Relaxed surfaces of TiPt3 (P63/mmc)

Miller indices refer to the conventional cell with roughly a = 5.5 Å, c = 4.5 Å. A slab's termination, or an adsorbate's site, needn't be the most stable one. Unless it was free, the lattice is the bulk crystal's, which may come from another functional.

A (0001) slab (12 Pt and 4 Ti atoms), relaxed in RPBE:
16
Lattice="5.6406 0 0 -2.8203 4.8849 0 0 0 21.5182" pbc="T T F"
Pt 0 1.681 7.338
Pt -1.365 4.044 7.338
Pt 1.365 4.044 7.338
Ti 2.82 1.628 7.528
Ti 0 3.257 9.542
Pt 1.417 0.818 9.63
Pt 4.224 0.818 9.63
Pt 2.82 3.249 9.63
Pt 0 1.636 11.889
Pt -1.404 4.067 11.889
Pt 1.404 4.067 11.889
Ti 2.82 1.628 11.976
Ti 0 3.257 13.99
Pt 1.456 0.84 14.18
Pt 4.185 0.84 14.18
Pt 2.82 3.204 14.18

A (0001) slab with O added as an adsorbate (1 O, 12 Pt and 4 Ti atoms), relaxed in RPBE with the first 8 atoms held:
17
Lattice="5.6406 0 0 -2.8203 4.8849 0 0 0 21.5182" pbc="T T F"
Pt 0 1.681 6.088
Pt -1.365 4.044 6.088
Pt 1.365 4.044 6.088
Ti 2.82 1.628 6.278
Ti 0 3.257 8.292
Pt 1.417 0.818 8.38
Pt 4.224 0.818 8.38
Pt 2.82 3.249 8.38
Pt -0.017 1.679 10.61
Pt 1.357 4.06 10.61
Ti 2.818 1.629 10.669
Pt -1.483 4.113 10.683
Pt 4.216 0.823 12.843
Pt 1.47 0.764 12.907
Ti 0.04 3.233 12.922
Pt 2.893 3.229 12.907
O 1.184 2.573 14.184

A (0001) slab with O added as an adsorbate (1 O, 12 Pt and 4 Ti atoms), relaxed in RPBE with the first 8 atoms held:
17
Lattice="5.6406 0 0 -2.8203 4.8849 0 0 0 21.5182" pbc="T T F"
Pt 0 1.681 6.088
Pt -1.365 4.044 6.088
Pt 1.365 4.044 6.088
Ti 2.82 1.628 6.278
Ti 0 3.257 8.292
Pt 1.417 0.818 8.38
Pt 4.224 0.818 8.38
Pt 2.82 3.249 8.38
Pt 0 1.639 10.623
Pt -1.401 4.065 10.623
Pt 1.401 4.065 10.623
Ti 2.82 1.628 10.702
Pt 1.441 0.832 12.868
Pt 4.2 0.832 12.868
Pt 2.82 3.221 12.868
Ti 0 3.257 13.293
O 0 3.257 14.925

A (0001) slab with O added as an adsorbate (1 O, 12 Pt and 4 Ti atoms), relaxed in RPBE with the first 8 atoms held:
17
Lattice="5.6406 0 0 -2.8203 4.8849 0 0 0 21.5182" pbc="T T F"
Pt 0 1.681 6.088
Pt -1.365 4.044 6.088
Pt 1.365 4.044 6.088
Ti 2.82 1.628 6.278
Ti 0 3.257 8.292
Pt 1.417 0.818 8.38
Pt 4.224 0.818 8.38
Pt 2.82 3.249 8.38
Pt 0 1.683 10.617
Pt -1.423 4.086 10.636
Pt 1.423 4.086 10.636
Ti 2.82 1.559 10.7
Pt 2.82 3.09 12.841
Pt 1.418 0.673 12.912
Pt 4.223 0.673 12.912
Ti 0 3.221 12.95
O 0 2.097 14.292

A (0001) slab with CO added as an adsorbate (1 C, 1 O, 12 Pt and 4 Ti atoms), relaxed in RPBE with the first 8 atoms held:
18
Lattice="5.6406 0 0 -2.8203 4.8849 0 0 0 21.5182" pbc="T T F"
Pt 0 1.681 6.088
Pt -1.365 4.044 6.088
Pt 1.365 4.044 6.088
Ti 2.82 1.628 6.278
Ti 0 3.257 8.292
Pt 1.417 0.818 8.38
Pt 4.224 0.818 8.38
Pt 2.82 3.249 8.38
Ti 2.788 1.61 10.633
Pt 1.356 4.04 10.6
Pt -0.011 1.6 10.707
Pt -1.441 4.074 10.707
Ti -0.086 3.208 12.733
Pt 4.017 0.743 12.879
Pt 2.654 3.106 12.877
Pt 1.197 0.692 13.162
C 1.232 0.723 15.026
O 1.263 0.749 16.184

A (0001) slab with CO added as an adsorbate (1 C, 1 O, 12 Pt and 4 Ti atoms), relaxed in RPBE with the first 8 atoms held:
18
Lattice="5.6406 0 0 -2.8203 4.8849 0 0 0 21.5182" pbc="T T F"
Pt 0 1.681 6.088
Pt -1.365 4.044 6.088
Pt 1.365 4.044 6.088
Ti 2.82 1.628 6.278
Ti 0 3.257 8.292
Pt 1.417 0.818 8.38
Pt 4.224 0.818 8.38
Pt 2.82 3.249 8.38
Ti 2.807 1.636 10.641
Pt -0.002 1.654 10.643
Pt 1.387 4.061 10.643
Pt -1.439 4.087 10.697
Ti -0.044 3.281 12.733
Pt 4.189 0.838 12.887
Pt 1.401 0.835 13.025
Pt 2.797 3.254 13.025
C 2.032 2.084 14.517
O 1.976 2.116 15.698

A (0001) slab with CO added as an adsorbate (1 C, 1 O, 12 Pt and 4 Ti atoms), relaxed in RPBE with the first 8 atoms held:
18
Lattice="5.6406 0 0 -2.8203 4.8849 0 0 0 21.5182" pbc="T T F"
Pt 0 1.681 6.088
Pt -1.365 4.044 6.088
Pt 1.365 4.044 6.088
Ti 2.82 1.628 6.278
Ti 0 3.257 8.292
Pt 1.417 0.818 8.38
Pt 4.224 0.818 8.38
Pt 2.82 3.249 8.38
Ti 2.82 1.628 10.635
Pt 0 1.635 10.664
Pt -1.404 4.067 10.664
Pt 1.404 4.067 10.664
Ti 0.001 3.257 12.717
Pt 1.429 0.825 12.999
Pt 4.212 0.825 12.999
Pt 2.82 3.235 12.999
C 2.821 1.629 14.406
O 2.821 1.629 15.598
